Relaxed structures from a DFT study of Ti on Hf's site in a stack of amorphous HfO2 between TiN(001) electrodes with 5.2 more O per nm²

They can include metastable forms and reference structures, such as a clean host or a free molecule. Learned potentials proposed many of the starting structures, and made any amorphous part.

A periodic cell (Hf52N65O118Ti66), relaxed in r2SCAN:
301
Lattice="10.79 0 0 0 10.79 0 0.7237 -0.3621 28.615" pbc="T T T"
Ti 10.07 3.133 0.046
N 2.083 10.211 0.02
Ti 4.322 10.669 0.02
N 3.877 1.911 0.125
N 9.664 5.213 0.086
N 2.989 6.069 0.113
N 7.19 6.882 0.122
Ti 2.477 8.157 0.057
N 8.839 9.37 0.116
N 6.328 0.256 0.202
N 10.454 1.092 0.226
N 7.974 2.727 0.225
N 1.347 3.543 0.192
N 5.528 4.407 0.181
N 0.502 7.71 0.163
N 4.743 8.573 0.165
Ti 6.374 0.272 2.231
N 8.407 0.656 2.216
Ti 10.442 1.037 2.238
N 1.766 1.486 2.183
Ti 3.887 1.912 2.224
N 5.925 2.318 2.212
Ti 7.963 2.72 2.233
N 10.063 3.15 2.199
N 3.436 3.982 2.173
Ti 5.522 4.38 2.226
N 7.591 4.812 2.194
Ti 9.653 5.243 2.246
N 0.935 5.64 2.191
Ti 3.002 6.055 2.222
N 5.098 6.48 2.187
Ti 7.2 6.89 2.234
N 9.236 7.302 2.193
Ti 0.474 7.745 2.219
N 2.587 8.146 2.163
Ti 4.703 8.561 2.204
N 6.768 8.967 2.189
Ti 8.852 9.383 2.217
N 0.095 9.796 2.243
Ti 2.114 10.218 2.208
N 4.25 10.625 2.171
Ti 1.365 3.545 2.251
Ti 1.769 1.487 4.317
N 3.847 1.905 4.334
Ti 10.066 3.143 4.319
N 1.357 3.566 4.347
Ti 3.437 3.973 4.307
N 5.508 4.389 4.331
Ti 7.587 4.804 4.338
N 9.657 5.229 4.331
Ti 0.935 5.641 4.32
N 3.015 6.055 4.314
Ti 5.092 6.473 4.337
N 7.17 6.89 4.316
N 0.521 7.723 4.336
Ti 2.604 8.144 4.315
N 4.675 8.554 4.317
Ti 6.746 8.973 4.335
N 8.823 9.383 4.34
N 2.181 10.213 4.318
Ti 4.254 10.629 4.295
N 6.335 0.249 4.353
Ti 8.409 0.664 4.369
N 10.481 1.077 4.354
Ti 5.926 2.312 4.357
N 7.993 2.732 4.351
Ti 9.242 7.311 4.359
Ti 10.89 9.806 4.379
Ti 1.368 3.556 6.438
Ti 5.51 4.345 6.427
Ti 9.673 5.203 6.435
Ti 2.997 6.023 6.409
N 5.092 6.464 6.444
Ti 7.183 6.896 6.408
Ti 0.525 7.731 6.444
Ti 4.676 8.588 6.417
Ti 2.215 10.243 6.441
N 4.261 10.628 6.443
Ti 6.307 0.253 6.477
N 8.407 0.665 6.504
Ti 10.495 1.105 6.46
N 1.774 1.502 6.483
Ti 3.842 1.902 6.464
N 5.922 2.309 6.496
Ti 8.005 2.716 6.463
N 10.077 3.152 6.468
N 3.436 3.971 6.464
N 7.586 4.807 6.474
N 0.94 5.642 6.47
N 9.245 7.316 6.493
N 2.601 8.139 6.466
N 6.738 8.969 6.494
Ti 8.791 9.409 6.457
N 10.903 9.807 6.505
N 10.524 1.1 8.527
N 3.828 1.915 8.507
N 7.987 2.743 8.514
N 5.548 4.356 8.515
N 9.639 5.237 8.478
N 3.003 6.021 8.451
Ti 5.108 6.421 8.526
N 7.175 6.884 8.458
N 0.543 7.756 8.548
N 4.649 8.545 8.519
N 2.211 10.232 8.502
N 6.319 0.238 8.582
N 1.38 3.571 8.554
Ti 2.652 8.135 8.625
N 8.79 9.386 8.555
Ti 7.63 4.822 8.686
Ti 0.958 5.625 8.725
Ti 9.197 7.353 8.655
Ti 10.938 9.843 8.666
Ti 8.414 0.658 8.828
Ti 1.767 1.527 8.842
Ti 5.937 2.31 8.82
Ti 6.663 8.924 8.794
Ti 10.067 3.153 8.886
Ti 3.421 3.974 8.867
Ti 4.231 -0.09 9.019
O 5.061 6.144 10.362
O 0.679 5.791 10.493
O 2.665 7.968 10.501
O 0.272 9.806 10.529
O 8.619 0.829 10.556
O 5.711 2.432 10.61
O 9.971 3.411 10.592
O 7.644 4.911 10.58
O 9.33 7.366 10.567
O 6.4 8.535 10.605
O 4.157 0.221 10.72
O 1.862 1.489 10.712
O 3.697 3.847 10.65
Hf 5.787 4.423 11.329
Hf 0.653 7.849 11.286
Hf 9.64 5.231 11.605
Hf 4.393 7.601 11.607
Hf 7.955 8.421 11.94
Hf 3.759 2.022 11.953
Hf 1.003 0.205 12.089
O 7.38 10.375 12.407
Hf 8.445 1.334 12.485
O 7.304 2.921 12.569
O 1.616 9.125 12.642
O 5.501 6.096 12.741
O 10.914 6.556 12.706
O 9.753 8.902 12.692
O 8.318 6.475 12.836
O 3.005 6.815 12.878
O 10.441 1.363 12.976
O 2.409 3.468 13.036
O 4.858 3.641 13.031
O 4.548 9.016 12.981
O 2.559 0.863 13.169
O 10.018 4.153 13.184
O 4.988 1.145 13.59
O 7.001 8.28 13.756
Hf 3.399 5.141 13.915
Hf 6.121 10.123 14.037
Hf 0.712 3.314 14.144
Hf 9.774 7.45 14.149
Hf 2.843 8.618 14.253
Hf 6.298 2.775 14.416
Hf 6.66 6.314 14.45
O 7.529 1.074 14.465
O 7.391 4.469 14.726
O 1.638 4.968 14.979
O 0.825 7.811 14.954
Hf 3.343 0.948 15.201
O 1.898 10.145 15.23
O 4.916 5.258 15.253
O 4.409 9.848 15.266
O 3.229 7.075 15.546
O 9.277 8.871 15.526
O 1.74 2.124 15.601
O 8.601 6.452 15.574
O 10.112 0.703 15.85
O 10.206 3.364 15.848
O 4.794 2.4 15.882
O 6.866 9.925 16.011
O 6.255 7.301 16.245
Hf 11.025 9.598 16.267
O 7.415 2.702 16.44
Hf 8.707 4.512 16.372
Hf 8.226 0.711 16.529
Hf 1.402 6.53 16.555
Hf 4.602 6.388 17.114
Hf 7.97 8.184 17.128
O 3.567 0.416 17.204
Hf 11.18 2.025 17.165
O 10.524 5.539 17.255
Hf 5.13 9.825 17.306
O 0.762 8.127 17.506
Hf 5.714 2.758 17.696
O 9.029 9.914 17.729
O 0.81 0.092 17.825
O 5.852 4.768 17.845
O 4.104 8.235 17.795
O 6.465 0.773 17.91
O 2.752 5.794 17.869
O 9.381 1.66 18.162
O 8.465 4.272 18.342
O 8.356 6.644 18.373
O 6.566 8.847 18.511
O 1.749 2.216 18.658
Hf 2.638 0.389 19.028
Ti 10.027 5.623 19.042
O 4.535 2.054 19.22
Hf 10.09 -0.242 19.419
O 10.713 3.9 19.402
O 4.906 6.416 19.402
O 4.57 10.242 19.443
O 6.835 2.805 19.639
Hf 6.959 5.521 19.596
Hf 8.882 2.837 19.89
O 0.769 6.491 19.903
O 9.575 8.594 19.898
Hf 6.285 0.653 19.988
Hf 2.852 6.105 19.974
O 1.275 9.899 19.966
O 2.952 4.109 20.123
Hf 5.225 8.327 20.209
O 8.317 0.658 20.364
O 10.588 1.542 20.519
O 8.73 5.041 20.605
O 7.127 7.289 20.592
Hf 1.327 2.926 20.671
O 2.997 7.999 20.733
O 2.665 1.292 20.861
Hf 4.481 3.052 20.999
Hf 0.689 8.302 21.052
O 5.696 4.628 21.337
O 6.412 9.736 21.265
Hf 8.454 8.562 21.59
O 5.521 1.435 21.74
O 10.214 9.935 21.689
O 8.885 2.891 21.99
O 0.572 4.307 22.021
O 2.931 5.916 22.106
O 9.832 7.193 22.105
O 5.178 7.397 22.126
Hf 9.583 0.972 22.386
O 3.869 9.971 22.41
O 2.97 3.004 22.49
Hf 9.431 5.008 22.639
Hf 2.714 0.793 22.866
O 0.713 1.449 23.013
Hf 3.447 7.856 23.042
O 1.38 8.345 22.988
O 8.105 10.348 22.964
Hf 5.805 -0.151 23.147
Hf 5.864 5.609 23.148
O 7.723 5.971 23.186
Hf 1.995 4.735 23.447
O 4.213 1.176 24.185
O 10.874 5.757 24.167
O 6.413 3.78 24.263
O 6.798 1.137 24.426
O 9.293 3.894 24.411
O 3.927 4.491 24.378
O 6.549 9.201 24.444
O 9.44 1.184 24.543
O 1.843 -0.054 24.566
O 2.402 6.607 24.6
O 4.954 6.795 24.564
O 9.627 8.847 24.609
Hf 11.202 7.732 24.729
O 3.994 9.067 24.683
O 1.211 3.373 24.853
Hf 4.878 2.824 25.111
Hf 8.278 10.178 25.128
Hf 11.403 1.473 25.215
Hf 7.922 2.637 25.245
Hf 10.491 4.621 25.94
Hf 5.562 8.267 25.939
Hf 3.661 5.774 26.049
Hf 2.932 9.92 26.104
O 1.207 8.824 26.357
O 6.236 2.535 26.581
O 10.159 6.667 26.562
O 10.231 -0.199 26.745
O 8.073 0.985 26.745
O 2.257 1.052 26.737
O 8.48 4.213 26.731
O 7.486 8.813 26.722
O 10.63 2.679 26.799
O 4.025 3.785 26.756
O 1.685 5.253 26.754
O 5.673 6.251 26.793
O 3.574 7.793 26.814
O 4.927 10.143 26.783
Ti 11.339 9.554 28.041
Ti 9.122 0.392 28.223
Ti 6.717 1.908 28.244
Ti 9.995 6.879 28.362
Ti 8.279 4.434 28.519
Ti 7.52 8.615 28.548
Ti 2.442 1.151 28.578
Ti 4.172 3.581 28.602
Ti 1.668 5.242 28.588
Ti 5.871 6.118 28.586

A periodic cell (Hf52N65O118Ti66), relaxed in r2SCAN:
301
Lattice="10.79 0 0 0 10.79 0 0.7237 -0.3621 28.615" pbc="T T T"
Ti 10.084 3.136 0.025
Ti 2.5 8.191 0.032
N 2.118 10.224 0.006
Ti 4.354 10.681 0.005
N 3.898 1.922 0.101
N 9.676 5.218 0.066
N 3.001 6.089 0.073
N 7.209 6.888 0.104
N 0.518 7.734 0.134
N 8.861 9.374 0.094
N 6.353 0.27 0.189
N 10.454 1.081 0.187
N 7.988 2.735 0.214
N 1.36 3.55 0.175
N 5.543 4.405 0.154
N 4.766 8.583 0.153
N 2.604 8.155 2.141
Ti 6.391 0.285 2.218
N 8.423 0.662 2.203
Ti 10.454 1.04 2.218
N 1.78 1.493 2.163
Ti 3.905 1.922 2.209
N 5.94 2.326 2.211
Ti 7.976 2.728 2.217
N 10.079 3.154 2.181
Ti 1.381 3.553 2.23
N 3.45 3.991 2.154
Ti 5.535 4.381 2.208
N 7.605 4.817 2.179
Ti 9.669 5.248 2.229
N 0.95 5.649 2.169
Ti 3.014 6.064 2.2
N 5.113 6.485 2.167
Ti 7.217 6.893 2.22
N 9.253 7.308 2.172
Ti 0.492 7.755 2.198
Ti 4.721 8.571 2.188
N 6.787 8.975 2.171
Ti 8.87 9.388 2.204
N 0.113 9.803 2.229
Ti 2.135 10.225 2.195
N 4.27 10.635 2.158
N 6.35 0.255 4.342
N 10.495 1.083 4.338
Ti 1.781 1.494 4.298
N 3.861 1.912 4.321
Ti 5.939 2.319 4.347
N 8.008 2.738 4.34
Ti 10.08 3.148 4.304
N 1.37 3.572 4.332
Ti 3.45 3.979 4.292
N 5.521 4.395 4.316
Ti 7.6 4.809 4.323
N 9.671 5.234 4.316
Ti 0.95 5.647 4.304
N 3.029 6.061 4.296
Ti 5.105 6.477 4.319
N 7.184 6.895 4.303
Ti 9.256 7.316 4.341
N 0.536 7.728 4.319
Ti 2.618 8.15 4.3
N 4.689 8.56 4.304
Ti 6.761 8.978 4.319
N 8.838 9.388 4.326
N 2.196 10.22 4.305
Ti 4.269 10.636 4.281
Ti 8.424 0.67 4.356
Ti 0.115 9.812 4.365
Ti 10.508 1.109 6.449
Ti 1.38 3.559 6.429
Ti 5.523 4.351 6.417
Ti 9.685 5.209 6.424
Ti 3.01 6.025 6.398
N 5.104 6.468 6.433
Ti 7.197 6.898 6.397
Ti 0.534 7.734 6.431
Ti 4.69 8.593 6.405
Ti 8.803 9.414 6.447
Ti 2.228 10.251 6.43
N 4.274 10.633 6.427
Ti 6.32 0.257 6.469
N 8.42 0.67 6.492
N 1.785 1.506 6.468
Ti 3.85 1.906 6.456
N 5.934 2.313 6.485
Ti 8.021 2.72 6.454
N 10.09 3.157 6.456
N 3.447 3.975 6.45
N 7.599 4.811 6.462
N 0.953 5.645 6.458
N 9.257 7.321 6.48
N 2.614 8.144 6.452
N 6.751 8.973 6.481
N 10.916 9.811 6.493
N 3.014 6.024 8.442
N 7.187 6.886 8.448
N 10.532 1.103 8.522
N 3.834 1.917 8.502
N 8.004 2.746 8.505
N 5.557 4.36 8.503
N 9.651 5.243 8.468
Ti 5.119 6.42 8.525
N 0.552 7.756 8.536
N 4.659 8.549 8.507
N 8.802 9.392 8.546
N 2.222 10.24 8.494
N 6.331 0.241 8.575
N 1.392 3.573 8.55
Ti 2.665 8.143 8.605
Ti 7.642 4.83 8.689
Ti 0.968 5.631 8.72
Ti 9.207 7.356 8.658
Ti 10.947 9.843 8.654
Ti 8.432 0.664 8.842
Ti 5.956 2.313 8.803
Ti 6.672 8.931 8.783
Ti 1.769 1.523 8.861
Ti 10.077 3.162 8.882
Ti 3.431 3.967 8.87
Ti 4.237 -0.076 9.031
O 5.077 6.137 10.36
O 0.686 5.795 10.494
O 2.665 7.987 10.484
O 0.282 9.795 10.521
O 8.631 0.842 10.575
O 5.756 2.432 10.587
O 9.979 3.424 10.588
O 7.652 4.907 10.58
O 9.336 7.375 10.564
O 6.41 8.542 10.589
O 4.148 0.241 10.728
O 1.825 1.467 10.732
O 3.701 3.825 10.652
Hf 5.793 4.385 11.325
Hf 0.664 7.843 11.271
Hf 9.647 5.231 11.622
Hf 4.368 7.582 11.602
Hf 7.94 8.449 11.941
Hf 3.711 2.01 12.024
Hf 0.949 0.191 12.108
O 7.33 10.399 12.395
Hf 8.389 1.361 12.506
O 7.269 2.965 12.609
O 10.902 6.576 12.712
O 9.741 8.94 12.686
O 1.596 9.118 12.658
O 5.458 6.075 12.751
O 8.312 6.491 12.836
O 2.966 6.789 12.821
O 10.401 1.377 13.018
O 4.827 3.632 13.02
O 4.513 9.01 12.969
O 2.377 3.412 13.073
O 2.495 0.834 13.217
O 10.032 4.154 13.195
O 4.938 1.169 13.614
O 6.972 8.295 13.741
Hf 3.416 5.119 13.874
Hf 6.06 10.141 14.023
Hf 9.777 7.49 14.145
Hf 0.647 3.197 14.176
Hf 2.822 8.625 14.254
Hf 6.664 6.286 14.413
O 7.478 1.075 14.465
Hf 6.265 2.814 14.5
O 7.442 4.483 14.794
O 1.635 4.89 14.968
O 0.824 7.8 15.002
O 4.934 5.131 15.232
Hf 3.282 0.964 15.293
O 4.355 9.859 15.255
O 1.849 10.113 15.295
O 3.26 6.961 15.409
O 9.274 8.958 15.48
O 8.556 6.55 15.56
O 1.663 2.098 15.688
O 10.084 0.708 15.912
O 10.16 3.371 15.896
O 4.774 2.342 15.968
O 6.798 9.916 16.009
O 6.18 7.276 16.165
Hf 10.971 9.676 16.324
O 7.353 2.662 16.427
Hf 1.456 6.358 16.39
Hf 8.733 4.611 16.49
Hf 8.162 0.715 16.555
Hf 7.865 8.23 16.961
O 10.52 5.617 17.138
Hf 4.592 6.342 17.085
O 3.494 0.344 17.253
Hf 11.08 2.109 17.327
Hf 5.059 9.79 17.33
O 0.571 7.944 17.529
O 3.99 8.201 17.642
O 8.958 9.854 17.75
Hf 5.752 2.755 17.787
O 0.723 0.077 17.948
O 5.721 4.761 17.899
O 2.74 5.789 17.854
O 6.464 0.732 17.979
O 9.24 1.581 18.181
O 8.162 4.204 18.337
O 8.379 6.719 18.255
O 6.492 8.755 18.476
O 1.902 2.197 18.556
Ti 10.336 6.857 18.676
O 10.661 3.579 19.033
Hf 2.666 0.393 19.129
O 4.514 1.976 19.27
O 4.968 6.496 19.41
O 4.568 10.181 19.477
Hf 9.997 10.492 19.465
Hf 7.075 5.604 19.588
O 9.972 8.382 19.577
O 6.722 2.747 19.802
Hf 8.825 2.857 19.872
O 0.946 6.534 19.914
Hf 2.98 6.133 20
Hf 6.259 0.645 20.083
O 1.301 9.96 20.124
O 2.982 4.135 20.215
Hf 5.34 8.353 20.28
O 8.288 0.681 20.402
Hf 1.236 3.011 20.368
O 10.595 1.479 20.514
O 8.597 4.912 20.699
O 7.282 7.37 20.685
O 3.083 8.018 20.8
O 2.606 1.461 20.892
Hf 4.526 3.047 21.047
Hf 0.737 8.308 21.111
O 5.675 4.696 21.39
O 6.381 9.759 21.402
O 9.95 9.714 21.548
O 5.437 1.382 21.857
O 8.919 2.833 22.012
O 0.603 4.262 21.953
O 9.937 7.09 22.026
O 2.929 5.951 22.136
O 5.236 7.418 22.175
Hf 9.574 0.941 22.347
Hf 8.337 8.293 22.29
O 3.768 10.012 22.407
Hf 9.497 4.968 22.556
O 3.247 2.978 22.738
Hf 2.708 0.87 22.866
O 0.681 1.336 23.043
Hf 3.451 7.877 23.042
O 1.379 8.388 23.047
O 8.153 10.382 23.041
Hf 5.932 5.67 23.158
O 7.794 6.277 23.183
Hf 5.688 -0.226 23.271
Hf 2.028 4.715 23.438
O 10.947 5.734 24.147
O 6.397 3.786 24.182
O 6.715 9.016 24.331
O 4.17 1.076 24.358
O 9.232 3.973 24.374
O 3.901 4.595 24.436
O 9.529 8.691 24.394
O 6.777 1.041 24.491
O 9.418 1.233 24.542
O 1.853 -0.078 24.564
O 2.414 6.686 24.619
O 4.964 6.808 24.567
O 4.203 9.166 24.61
O 1.181 3.338 24.806
Hf 11.227 7.706 24.761
Hf 4.799 2.86 25.029
Hf 8.327 10.204 25.127
Hf 11.389 1.428 25.212
Hf 7.881 2.648 25.196
Hf 10.488 4.605 25.902
Hf 5.643 8.262 25.92
Hf 3.015 9.972 26.046
Hf 3.666 5.823 26.073
O 1.243 8.861 26.328
O 6.195 2.564 26.505
O 10.173 6.672 26.531
O 10.179 -0.228 26.659
O 2.262 1.038 26.73
O 8.062 1.043 26.749
O 4.015 3.786 26.737
O 8.479 4.185 26.711
O 1.686 5.258 26.728
O 7.525 8.854 26.709
O 10.649 2.683 26.785
O 5.704 6.272 26.781
O 3.616 7.865 26.77
O 5.003 10.152 26.77
Ti 11.364 9.55 28.011
Ti 9.123 0.403 28.203
Ti 6.722 1.929 28.163
Ti 10.007 6.886 28.347
Ti 8.297 4.432 28.501
Ti 7.547 8.625 28.55
Ti 2.461 1.149 28.568
Ti 4.183 3.583 28.568
Ti 1.678 5.251 28.564
Ti 5.891 6.127 28.58

A periodic cell (Hf52N65O118Ti66), relaxed in HSE06:
301
Lattice="10.79 0 0 0 10.79 0 0.7237 -0.3621 28.615" pbc="T T T"
Ti 1.721 1.515 -0.001
Ti 5.161 6.494 0.007
Ti 4.343 10.647 0.043
N 3.881 1.908 0.146
Ti 10.071 3.12 0.057
N 9.67 5.207 0.111
N 2.984 6.069 0.128
N 7.197 6.873 0.133
Ti 2.449 8.15 0.07
N 8.846 9.355 0.13
N 2.105 10.199 0.056
N 6.332 0.258 0.22
N 10.429 1.07 0.223
N 7.968 2.729 0.237
N 1.355 3.529 0.205
N 5.533 4.411 0.2
N 0.516 7.699 0.177
N 4.758 8.579 0.186
N 8.408 0.654 2.207
Ti 10.41 1.011 2.248
N 1.765 1.474 2.183
Ti 3.935 1.898 2.233
N 5.931 2.318 2.192
Ti 7.927 2.744 2.249
N 10.072 3.148 2.199
N 3.434 3.979 2.169
Ti 5.502 4.336 2.235
N 7.599 4.812 2.192
N 0.943 5.63 2.185
Ti 2.971 6.069 2.24
N 5.098 6.485 2.194
N 9.238 7.29 2.177
Ti 0.459 7.747 2.236
N 2.589 8.149 2.159
Ti 4.719 8.592 2.227
N 6.775 8.963 2.193
Ti 8.873 9.348 2.238
N 0.094 9.796 2.235
Ti 2.096 10.2 2.223
N 4.259 10.622 2.173
Ti 6.393 0.313 2.25
Ti 1.403 3.535 2.27
Ti 9.689 5.264 2.261
Ti 7.232 6.858 2.256
N 6.337 0.244 4.344
N 10.485 1.073 4.338
Ti 1.732 1.515 4.307
N 3.846 1.908 4.323
N 8.001 2.727 4.341
Ti 10.075 3.103 4.317
N 1.359 3.569 4.341
Ti 3.437 3.995 4.3
N 5.519 4.394 4.324
Ti 7.593 4.817 4.327
N 9.654 5.224 4.324
Ti 0.934 5.6 4.306
N 3.023 6.047 4.309
Ti 5.115 6.502 4.323
N 7.174 6.892 4.308
N 0.527 7.719 4.331
Ti 2.655 8.121 4.311
N 4.674 8.554 4.311
Ti 6.706 8.955 4.33
N 8.825 9.387 4.332
N 2.188 10.212 4.308
Ti 4.238 10.601 4.288
Ti 8.447 0.66 4.357
Ti 5.945 2.308 4.351
Ti 9.213 7.325 4.35
Ti 0.127 9.849 4.37
Ti 10.475 1.087 6.425
Ti 3.876 1.885 6.436
Ti 7.978 2.736 6.433
N 10.085 3.152 6.442
Ti 1.403 3.552 6.408
Ti 5.486 4.301 6.397
Ti 9.71 5.237 6.41
Ti 2.964 6.038 6.38
N 5.098 6.462 6.424
Ti 7.22 6.866 6.369
Ti 0.511 7.735 6.425
Ti 4.676 8.625 6.381
Ti 8.812 9.386 6.428
Ti 2.204 10.245 6.409
N 4.267 10.626 6.429
Ti 6.324 0.292 6.453
N 8.412 0.667 6.484
N 1.776 1.501 6.464
N 5.928 2.309 6.494
N 3.437 3.97 6.454
N 7.592 4.806 6.457
N 0.949 5.637 6.46
N 9.246 7.317 6.484
N 2.61 8.143 6.451
N 6.745 8.966 6.47
N 10.906 9.813 6.494
N 9.647 5.245 8.435
N 3 6.029 8.417
N 7.185 6.882 8.428
N 6.325 0.25 8.541
N 10.52 1.096 8.501
N 3.835 1.919 8.474
N 7.993 2.744 8.474
N 1.387 3.579 8.526
N 5.554 4.357 8.479
Ti 5.131 6.426 8.49
N 0.546 7.759 8.507
N 4.649 8.549 8.485
N 8.798 9.388 8.515
N 2.211 10.237 8.469
Ti 9.179 7.37 8.637
Ti 2.683 8.116 8.581
Ti 10.974 9.866 8.633
Ti 7.64 4.838 8.656
Ti 0.956 5.611 8.699
Ti 6.652 8.915 8.744
Ti 8.433 0.651 8.811
Ti 1.759 1.54 8.826
Ti 5.958 2.316 8.782
Ti 10.071 3.15 8.836
Ti 3.429 3.966 8.832
Ti 4.221 -0.068 8.987
O 5.062 6.147 10.321
O 8.605 0.835 10.531
O 5.761 2.443 10.549
O 9.979 3.433 10.527
O 7.647 4.907 10.537
O 0.677 5.8 10.456
O 9.329 7.374 10.528
O 2.663 7.982 10.452
O 6.418 8.544 10.549
O 0.283 9.798 10.49
O 3.7 3.826 10.606
O 4.15 0.241 10.668
O 1.837 1.475 10.691
Hf 0.656 7.848 11.233
Hf 5.784 4.404 11.275
Hf 9.656 5.222 11.596
Hf 4.37 7.588 11.575
Hf 7.937 8.436 11.914
Hf 3.721 2.024 11.995
Hf 0.974 0.199 12.067
O 7.341 10.385 12.379
Hf 8.397 1.339 12.475
O 7.29 2.942 12.591
O 1.598 9.121 12.626
O 5.473 6.08 12.712
O 10.905 6.575 12.675
O 9.738 8.92 12.652
O 8.324 6.486 12.813
O 2.985 6.797 12.806
O 4.517 9.011 12.949
O 10.406 1.351 12.971
O 4.847 3.639 12.979
O 2.407 3.42 13.063
O 2.507 0.85 13.185
O 10.072 4.138 13.155
O 4.95 1.173 13.587
O 6.977 8.29 13.717
Hf 3.439 5.127 13.852
Hf 6.068 10.139 14.002
Hf 9.793 7.493 14.116
Hf 0.679 3.207 14.169
Hf 2.825 8.628 14.226
O 7.486 1.068 14.449
Hf 6.68 6.284 14.388
Hf 6.287 2.809 14.464
O 7.454 4.483 14.776
O 1.662 4.894 14.954
O 0.837 7.798 14.983
O 4.951 5.153 15.204
O 4.368 9.87 15.233
Hf 3.299 0.967 15.274
O 1.861 10.118 15.266
O 3.27 6.97 15.391
O 8.574 6.549 15.535
O 9.295 8.955 15.462
O 1.682 2.101 15.679
O 10.096 0.722 15.904
O 4.797 2.348 15.935
O 10.199 3.386 15.889
O 6.814 9.918 15.992
O 6.206 7.274 16.144
Hf 10.982 9.694 16.301
O 7.377 2.673 16.414
Hf 1.476 6.364 16.372
Hf 8.174 0.725 16.546
Hf 8.76 4.617 16.462
Hf 7.878 8.245 16.938
O 10.541 5.642 17.138
Hf 4.61 6.36 17.066
O 3.509 0.351 17.233
Hf 11.099 2.115 17.329
Hf 5.076 9.797 17.314
O 0.594 7.965 17.51
O 4.009 8.208 17.617
O 8.976 9.864 17.731
Hf 5.766 2.775 17.761
O 2.763 5.814 17.839
O 0.732 0.079 17.935
O 6.466 0.742 17.944
O 5.757 4.785 17.883
O 9.262 1.587 18.177
O 8.224 4.252 18.32
O 8.419 6.763 18.254
O 6.501 8.759 18.455
O 1.907 2.182 18.573
Ti 10.38 6.904 18.651
Hf 2.672 0.381 19.108
O 10.691 3.565 19.058
O 4.54 2.005 19.253
O 4.993 6.508 19.42
Hf 7.125 5.639 19.537
O 4.584 10.189 19.454
Hf 10.009 10.505 19.461
O 9.997 8.399 19.582
O 6.77 2.756 19.724
Hf 8.851 2.872 19.867
O 0.971 6.577 19.89
Hf 6.27 0.678 20.042
Hf 3 6.152 19.998
O 1.299 9.964 20.116
O 2.969 4.154 20.165
Hf 5.358 8.37 20.294
O 8.301 0.696 20.401
Hf 1.26 2.989 20.402
O 10.605 1.468 20.532
O 8.572 4.912 20.712
O 7.303 7.399 20.674
O 3.107 8.036 20.812
O 2.636 1.414 20.879
Hf 4.485 3.066 21.035
Hf 0.759 8.32 21.117
O 5.643 4.669 21.448
O 6.389 9.803 21.373
O 9.949 9.721 21.564
O 5.475 1.44 21.81
O 8.947 2.839 22.013
O 0.586 4.281 21.951
O 9.968 7.095 22.017
O 2.927 5.964 22.136
O 5.26 7.434 22.2
Hf 8.378 8.276 22.24
Hf 9.567 0.937 22.36
O 3.831 10.024 22.466
O 3.103 3.011 22.626
Hf 9.496 4.946 22.567
Hf 2.71 0.867 22.878
O 0.673 1.318 23.061
Hf 3.47 7.878 23.074
O 1.393 8.399 23.069
O 8.114 10.382 23.072
Hf 5.753 -0.121 23.225
Hf 5.955 5.675 23.176
O 7.814 6.306 23.166
Hf 2.033 4.704 23.427
O 10.92 5.741 24.166
O 4.213 1.172 24.271
O 6.446 3.861 24.285
O 9.251 3.956 24.4
O 9.51 8.686 24.427
O 6.606 9.159 24.446
O 6.772 1.178 24.479
O 3.897 4.52 24.454
O 1.891 -0.021 24.613
O 9.425 1.203 24.579
O 2.405 6.638 24.63
O 4.967 6.787 24.596
O 4.061 9.092 24.708
O 1.171 3.351 24.823
Hf 11.222 7.7 24.764
Hf 4.898 2.855 25.102
Hf 11.396 1.455 25.231
Hf 8.31 10.184 25.165
Hf 7.932 2.657 25.27
Hf 10.502 4.614 25.929
Hf 5.58 8.265 25.971
Hf 3.655 5.782 26.086
Hf 2.952 9.929 26.129
O 1.192 8.851 26.362
O 6.245 2.569 26.599
O 10.181 6.663 26.585
O 10.151 -0.259 26.734
O 2.231 1.024 26.797
O 8.055 1.003 26.788
O 10.64 2.684 26.816
O 4.043 3.777 26.787
O 8.505 4.215 26.76
O 1.686 5.229 26.778
O 5.666 6.267 26.837
O 3.572 7.812 26.84
O 7.497 8.819 26.754
O 4.944 10.14 26.821
Ti 11.293 9.574 28.039
Ti 6.726 1.911 28.24
Ti 9.089 0.395 28.262
Ti 10 6.859 28.383
Ti 8.29 4.43 28.539
Ti 4.172 3.58 28.609
Ti 1.669 5.205 28.606
Ti 7.529 8.605 28.576
